Relaxed surfaces of Cr2W3O12 (Pbcn)

Miller indices refer to the conventional cell with roughly a = 12.9 Å, b = 9.2 Å, c = 9.3 Å. A slab's termination, or an adsorbate's site, needn't be the most stable one. Unless it was free, the lattice is the bulk crystal's, which may come from another functional.

A (100) slab with CO added as an adsorbate (1 C, 8 Cr, 49 O and 12 W atoms), relaxed in r2SCAN with the first 20 atoms held:
70
Lattice="9.2429 0 0 0 9.3229 0 0 0 27.3086" pbc="T T F"
O 2.966 0.179 6.119
O 6.288 4.854 6.122
O 3.363 2.896 6.979
O 5.862 7.566 6.988
O 5.493 0.888 7.329
W 3.704 1.15 7.315
O 3.746 5.543 7.312
W 5.533 5.816 7.316
Cr 2.395 4.312 7.782
Cr 6.845 8.976 7.787
O 0.839 3.129 7.92
O 8.394 7.782 7.913
O 8.057 1.114 8.205
O 1.195 5.781 8.207
O 3.028 0.717 8.913
O 6.197 5.38 8.918
W 9.021 2.311 9.085
W 0.216 6.971 9.08
O 2.922 4.024 9.563
O 6.326 8.688 9.57
O 7.98 3.486 9.903
O 1.242 8.151 9.913
O 0.789 1.518 10.312
O 8.446 6.168 10.299
Cr 6.936 4.953 10.648
Cr 2.295 0.295 10.659
O 5.439 3.73 10.988
O 3.803 8.404 10.992
W 3.683 3.522 11.095
W 5.558 8.179 11.097
O 3.332 1.811 11.404
O 5.902 6.465 11.399
O 3.037 4.547 12.381
O 7.648 4.521 12.414
O 1.598 9.202 12.438
O 6.224 9.185 12.387
O 7.983 1.799 13.405
O 1.288 6.481 13.419
W 8.316 3.515 13.702
W 0.947 8.195 13.74
O 0.827 3.739 13.789
O 8.43 8.408 13.851
Cr 6.926 0.301 14.149
Cr 2.316 4.965 14.142
O 5.431 1.552 14.447
O 3.833 6.17 14.496
O 3.36 3.492 14.873
O 5.845 8.176 14.891
O 7.573 4.011 15.248
O 1.701 8.673 15.277
W 4.409 2.319 15.678
W 4.841 6.975 15.713
O 7.605 0.727 15.904
O 1.575 5.361 15.886
O 3.453 1.107 16.542
O 5.844 5.79 16.57
O 5.45 3.141 16.863
O 3.777 7.757 16.9
Cr 7.015 4.307 17.014
Cr 2.264 8.997 17.122
O 0.855 0.918 17.437
W 8.31 1.149 17.489
O 8.373 5.516 17.517
W 0.914 5.807 17.485
O 7.954 2.887 17.849
O 1.201 7.561 17.802
O 7.606 0.162 18.699
O 1.696 4.87 18.687
C 2.927 0.018 19.098
O 3.264 0.198 20.151

A (100) slab with CO added as an adsorbate (1 C, 8 Cr, 49 O and 12 W atoms), relaxed in r2SCAN with the first 20 atoms held:
70
Lattice="9.2429 0 0 0 9.3229 0 0 0 27.3086" pbc="T T F"
O 2.966 0.179 6.119
O 6.288 4.854 6.122
O 3.363 2.896 6.979
O 5.862 7.566 6.988
O 5.493 0.888 7.329
W 3.704 1.15 7.315
O 3.746 5.543 7.312
W 5.533 5.816 7.316
Cr 2.395 4.312 7.782
Cr 6.845 8.976 7.787
O 0.839 3.129 7.92
O 8.394 7.782 7.913
O 8.057 1.114 8.205
O 1.195 5.781 8.207
O 3.028 0.717 8.913
O 6.197 5.38 8.918
W 9.021 2.311 9.085
W 0.216 6.971 9.08
O 2.922 4.024 9.563
O 6.326 8.688 9.57
O 7.981 3.486 9.904
O 1.244 8.15 9.911
O 0.789 1.518 10.311
O 8.446 6.169 10.3
Cr 6.936 4.952 10.648
Cr 2.295 0.296 10.657
O 5.44 3.728 10.985
O 3.806 8.408 10.997
W 3.684 3.522 11.095
W 5.561 8.18 11.098
O 3.33 1.812 11.404
O 5.902 6.465 11.398
O 3.041 4.546 12.383
O 7.64 4.516 12.417
O 1.592 9.204 12.433
O 6.233 9.183 12.387
O 7.989 1.796 13.414
O 1.298 6.484 13.42
W 8.316 3.514 13.705
W 0.951 8.197 13.74
O 0.826 3.744 13.781
O 8.434 8.404 13.861
Cr 2.318 4.963 14.143
Cr 6.928 0.297 14.152
O 5.435 1.552 14.445
O 3.84 6.156 14.508
O 3.35 3.479 14.871
O 5.84 8.177 14.891
O 7.581 4.012 15.254
O 1.718 8.684 15.268
W 4.411 2.318 15.676
W 4.844 6.973 15.72
O 7.601 0.719 15.911
O 1.573 5.358 15.886
O 3.47 1.103 16.553
O 5.858 5.799 16.579
O 5.45 3.153 16.851
O 3.776 7.752 16.906
Cr 7.019 4.306 17.02
Cr 2.269 9.001 17.113
O 0.867 0.933 17.421
W 8.318 1.145 17.491
O 8.383 5.505 17.532
W 0.919 5.813 17.485
O 1.188 7.574 17.781
O 7.943 2.876 17.858
O 7.64 0.148 18.706
O 1.72 4.898 18.692
C 2.877 9.318 19.106
O 3.159 0.153 20.178

A (100) slab with H2O added as an adsorbate (8 Cr, 2 H, 49 O and 12 W atoms), relaxed in r2SCAN with the first 20 atoms held:
71
Lattice="9.2429 0 0 0 9.3229 0 0 0 27.3086" pbc="T T F"
O 2.966 0.179 6.119
O 6.288 4.854 6.122
O 3.363 2.896 6.979
O 5.862 7.566 6.988
O 5.493 0.888 7.329
W 3.704 1.15 7.315
O 3.746 5.543 7.312
W 5.533 5.816 7.316
Cr 2.395 4.312 7.782
Cr 6.845 8.976 7.787
O 0.839 3.129 7.92
O 8.394 7.782 7.913
O 8.057 1.114 8.205
O 1.195 5.781 8.207
O 3.028 0.717 8.913
O 6.197 5.38 8.918
W 9.021 2.311 9.085
W 0.216 6.971 9.08
O 2.922 4.024 9.563
O 6.326 8.688 9.57
O 7.978 3.483 9.908
O 1.244 8.153 9.904
O 0.792 1.517 10.309
O 8.449 6.17 10.302
Cr 2.297 0.292 10.647
Cr 6.939 4.957 10.658
O 5.427 3.75 11.013
O 3.799 8.393 10.978
W 3.672 3.52 11.1
W 5.555 8.186 11.097
O 3.337 1.803 11.397
O 5.911 6.477 11.407
O 2.987 4.522 12.384
O 7.655 4.544 12.427
O 1.595 9.171 12.416
O 6.195 9.209 12.387
O 7.941 1.822 13.418
O 1.243 6.458 13.438
W 8.285 3.536 13.738
W 0.918 8.18 13.711
O 8.409 8.413 13.794
O 0.8 3.743 13.88
Cr 6.915 0.307 14.147
Cr 2.311 4.958 14.16
O 3.807 6.214 14.441
O 5.393 1.493 14.503
O 3.4 3.515 14.883
O 5.884 8.146 14.875
O 7.505 4.019 15.259
O 1.656 8.689 15.255
W 4.396 2.315 15.719
W 4.82 6.987 15.678
O 7.65 0.719 15.896
O 1.673 5.371 15.937
O 3.385 1.147 16.594
O 5.764 5.782 16.562
O 5.465 3.096 16.895
O 3.777 7.824 16.851
Cr 2.217 8.983 17.019
Cr 6.965 4.354 17.097
O 8.371 5.631 17.375
O 0.847 0.861 17.525
W 8.312 1.165 17.492
W 0.915 5.824 17.491
O 8.036 2.922 17.818
O 1.29 7.556 17.864
O 7.531 0.233 18.704
O 1.525 4.831 18.748
O 6.418 4.672 19.057
H 6.642 5.571 19.331
H 6.987 4.081 19.567

A (100) slab with H2O added as an adsorbate (8 Cr, 2 H, 49 O and 12 W atoms), relaxed in r2SCAN with the first 20 atoms held:
71
Lattice="9.2429 0 0 0 9.3229 0 0 0 27.3086" pbc="T T F"
O 2.966 0.179 6.119
O 6.288 4.854 6.122
O 3.363 2.896 6.979
O 5.862 7.566 6.988
O 5.493 0.888 7.329
W 3.704 1.15 7.315
O 3.746 5.543 7.312
W 5.533 5.816 7.316
Cr 2.395 4.312 7.782
Cr 6.845 8.976 7.787
O 0.839 3.129 7.92
O 8.394 7.782 7.913
O 8.057 1.114 8.205
O 1.195 5.781 8.207
O 3.028 0.717 8.913
O 6.197 5.38 8.918
W 9.021 2.311 9.085
W 0.216 6.971 9.08
O 2.922 4.024 9.563
O 6.326 8.688 9.57
O 7.979 3.483 9.909
O 1.244 8.153 9.904
O 0.792 1.517 10.309
O 8.449 6.17 10.302
Cr 2.297 0.292 10.647
Cr 6.939 4.956 10.659
O 5.429 3.747 11.009
O 3.798 8.392 10.978
W 3.674 3.519 11.099
W 5.554 8.185 11.097
O 3.337 1.803 11.397
O 5.911 6.476 11.407
O 2.995 4.522 12.384
O 7.651 4.541 12.431
O 1.591 9.174 12.414
O 6.194 9.209 12.386
O 7.953 1.817 13.41
O 1.246 6.458 13.426
W 8.289 3.531 13.736
W 0.917 8.178 13.706
O 8.407 8.407 13.793
O 0.805 3.743 13.869
Cr 6.918 0.31 14.145
Cr 2.312 4.96 14.156
O 3.808 6.214 14.442
O 5.406 1.512 14.495
O 3.395 3.515 14.886
O 5.872 8.162 14.878
O 1.659 8.683 15.249
O 7.518 4.004 15.265
W 4.399 2.318 15.715
W 4.822 6.987 15.678
O 7.657 0.719 15.891
O 1.662 5.379 15.927
O 5.781 5.785 16.547
O 3.399 1.133 16.579
O 5.46 3.099 16.899
O 3.775 7.808 16.86
Cr 2.22 8.98 17.012
Cr 6.967 4.345 17.098
O 8.374 5.618 17.392
O 0.859 0.873 17.51
W 8.32 1.158 17.489
W 0.918 5.827 17.488
O 8.02 2.907 17.831
O 1.278 7.563 17.858
O 7.555 0.206 18.695
O 1.55 4.839 18.738
O 6.398 4.7 19.046
H 6.706 5.58 19.301
H 6.896 4.069 19.583

A (100) slab (8 Cr, 48 O and 12 W atoms), relaxed in r2SCAN with the first 20 atoms held:
68
Lattice="9.2429 0 0 0 9.3229 0 0 0 27.3086" pbc="T T F"
O 2.966 0.179 6.119
O 6.288 4.854 6.122
O 3.363 2.896 6.979
O 5.862 7.566 6.988
O 5.493 0.888 7.329
W 3.704 1.15 7.315
O 3.746 5.543 7.312
W 5.533 5.816 7.316
Cr 2.395 4.312 7.782
Cr 6.845 8.976 7.787
O 0.839 3.129 7.92
O 8.394 7.782 7.913
O 8.057 1.114 8.205
O 1.195 5.781 8.207
O 3.028 0.717 8.913
O 6.197 5.38 8.918
W 9.021 2.311 9.085
W 0.216 6.971 9.08
O 2.922 4.024 9.563
O 6.326 8.688 9.57
O 7.979 3.485 9.903
O 1.243 8.153 9.906
O 0.791 1.518 10.311
O 8.447 6.17 10.3
Cr 2.296 0.292 10.649
Cr 6.938 4.954 10.65
O 5.436 3.736 10.996
O 3.798 8.392 10.979
W 3.681 3.518 11.097
W 5.554 8.18 11.097
O 3.338 1.803 11.397
O 5.906 6.469 11.402
O 3.026 4.523 12.393
O 7.657 4.529 12.413
O 1.592 9.184 12.418
O 6.194 9.191 12.396
O 7.948 1.808 13.408
O 1.277 6.465 13.414
W 8.3 3.52 13.712
W 0.932 8.179 13.714
O 0.813 3.731 13.825
O 8.42 8.4 13.808
Cr 6.917 0.292 14.158
Cr 2.316 4.952 14.16
O 5.406 1.504 14.513
O 3.824 6.174 14.501
O 3.364 3.487 14.903
O 5.879 8.141 14.899
O 7.533 4.028 15.241
O 1.685 8.684 15.251
W 4.394 2.309 15.731
W 4.838 6.97 15.723
O 7.659 0.715 15.889
O 1.582 5.375 15.895
O 3.415 1.122 16.61
O 5.805 5.776 16.605
O 5.458 3.124 16.895
O 3.777 7.794 16.884
Cr 7.012 4.313 17.024
Cr 2.218 8.97 17.031
O 0.861 0.871 17.505
W 8.318 1.148 17.494
O 8.365 5.548 17.486
W 0.912 5.805 17.496
O 7.989 2.899 17.819
O 1.259 7.549 17.838
O 7.555 0.188 18.685
O 1.65 4.828 18.688
